Relaxed structures: F-43m AlAs(110) on Pnma SrHfO3(001)

2 cells of AlAs(110) on 1 of SrHfO3(001), with [001] along [100]; the film is strained by +2.0% and +1.6% in the plane and −1.0% along its normal. The learned potential PET-MAD placed the film on the substrate, for up to three pairs of terminations. DFT then relaxed up to 6 Å on each side of the interface, with the rest of the substrate held and the rest of the film rigid, and the same atoms of each slab alone.

The strained slab of F-43m AlAs(110) alone (18 Al and 18 As atoms), relaxed in r2SCAN+rVV10:
36
Lattice="5.779 0 0 0 8.1463 0 0 0 30.24" pbc="T T F"
As 1.722 2 7.004
As 1.722 6.073 7.005
Al 2.872 4.041 7.668
Al 2.873 8.112 7.667
Al 0.42 2.001 9.086
Al 0.419 6.074 9.087
As 4.774 4.038 9.179
As 4.774 8.111 9.179
As 1.85 2.006 11.136
As 1.85 6.079 11.136
Al 3.288 4.042 11.168
Al 3.288 8.115 11.168
Al 0.408 2.003 13.133
As 4.762 4.04 13.133
Al 0.408 6.077 13.133
As 4.762 8.113 13.133
As 1.873 2.004 15.117
Al 3.298 4.04 15.118
As 1.873 6.077 15.117
Al 3.298 8.113 15.118
Al 0.408 2.003 17.102
As 4.762 4.04 17.102
Al 0.408 6.077 17.102
As 4.762 8.113 17.102
As 1.847 2.006 19.101
Al 3.285 4.042 19.068
As 1.847 6.079 19.101
Al 3.285 8.115 19.068
As 4.778 4.037 21.056
As 4.778 8.11 21.056
Al 0.422 2.001 21.153
Al 0.422 6.074 21.153
Al 2.878 4.04 22.57
Al 2.878 8.113 22.57
As 1.728 2 23.236
As 1.728 6.073 23.236

The interface (18 Al, 18 As, 14 Hf, 42 O and 14 Sr atoms), relaxed in r2SCAN+rVV10:
106
Lattice="5.779 0 0 0 8.1463 0 0 0 50.4" pbc="T T F"
O 3.834 0.053 6.725
O 1.865 3.99 6.837
O 0.08 6.12 7.424
Sr 2.809 6.144 7.654
Sr 2.91 2.06 7.754
Hf 0.217 4.112 7.84
Hf 5.471 8.093 7.758
O 5.69 2.034 7.917
O 4.085 4.314 8.943
O 1.469 7.964 9.146
O 4.405 7.778 9.341
O 1.128 4.251 9.566
O 2.846 2.035 10.287
Hf 2.93 4.072 10.647
Hf 2.866 0.001 10.659
Sr 0.105 2.029 10.654
Sr 5.72 6.144 10.669
O 2.874 6.103 11.05
O 4.516 0.291 11.928
O 4.516 3.782 11.928
O 1.627 0.291 12.292
O 1.627 3.782 12.292
O 0.079 6.11 13.158
Sr 3.031 2.037 13.521
Hf 0 0 13.551
Hf 0 4.073 13.551
Sr 2.748 6.11 13.581
O 5.7 2.037 13.943
O 4.152 4.364 14.809
O 4.152 7.855 14.809
O 1.263 4.364 15.173
O 1.263 7.855 15.173
O 2.81 2.037 16.039
Hf 2.889 0 16.431
Hf 2.889 4.073 16.431
Sr 5.638 6.11 16.401
Sr 0.141 2.037 16.461
O 2.969 6.11 16.824
O 4.516 0.291 17.69
O 4.516 3.782 17.69
O 1.627 0.291 18.053
O 1.627 3.782 18.053
O 0.079 6.11 18.919
Hf 0 0 19.312
Sr 3.031 2.037 19.282
Hf 0 4.073 19.312
Sr 2.748 6.11 19.342
O 5.7 2.037 19.705
O 4.152 4.364 20.571
O 4.152 7.855 20.571
O 1.281 4.365 20.915
O 1.298 7.849 20.892
O 2.839 2.008 21.945
Hf 2.86 4.08 22.158
Sr 5.69 6.123 22.211
Hf 2.869 8.093 22.212
Sr 0.076 1.887 22.283
O 3.054 6.094 22.497
O 4.657 3.862 23.239
O 1.378 0.044 23.632
O 4.269 0.139 23.833
O 1.68 4.01 23.841
O 0.113 6.07 24.753
Sr 2.787 1.944 24.949
O 0.253 2.054 24.944
Hf 5.609 4.035 24.899
Sr 2.761 6.137 24.956
Hf 0.095 8.138 25.281
O 3.745 4.033 25.835
O 1.873 8.077 26.337
Al 3.695 4.012 27.63
As 4.584 1.666 27.673
As 4.626 6.331 27.668
Al 2.87 8.07 27.833
As 1.702 4 29.359
Al 0.232 1.936 29.627
Al 0.232 6.059 29.644
As 1.59 8.069 29.836
Al 3.057 3.997 31.52
As 4.548 2.012 31.606
As 4.54 5.986 31.612
Al 3.198 8.074 31.652
Al 0.238 1.962 33.579
As 1.663 3.998 33.579
Al 0.238 6.035 33.579
As 1.663 8.072 33.579
As 4.553 1.962 35.563
Al 3.128 3.998 35.564
As 4.553 6.035 35.563
Al 3.128 8.071 35.564
Al 0.238 1.962 37.548
As 1.663 3.998 37.548
Al 0.238 6.035 37.548
As 1.663 8.072 37.548
As 4.579 1.964 39.547
Al 3.141 4 39.514
As 4.579 6.037 39.547
Al 3.141 8.074 39.514
As 1.647 3.995 41.502
As 1.647 8.069 41.502
Al 0.224 1.959 41.599
Al 0.224 6.032 41.599
Al 3.547 3.998 43.016
Al 3.547 8.071 43.016
As 4.697 1.958 43.682
As 4.697 6.032 43.682
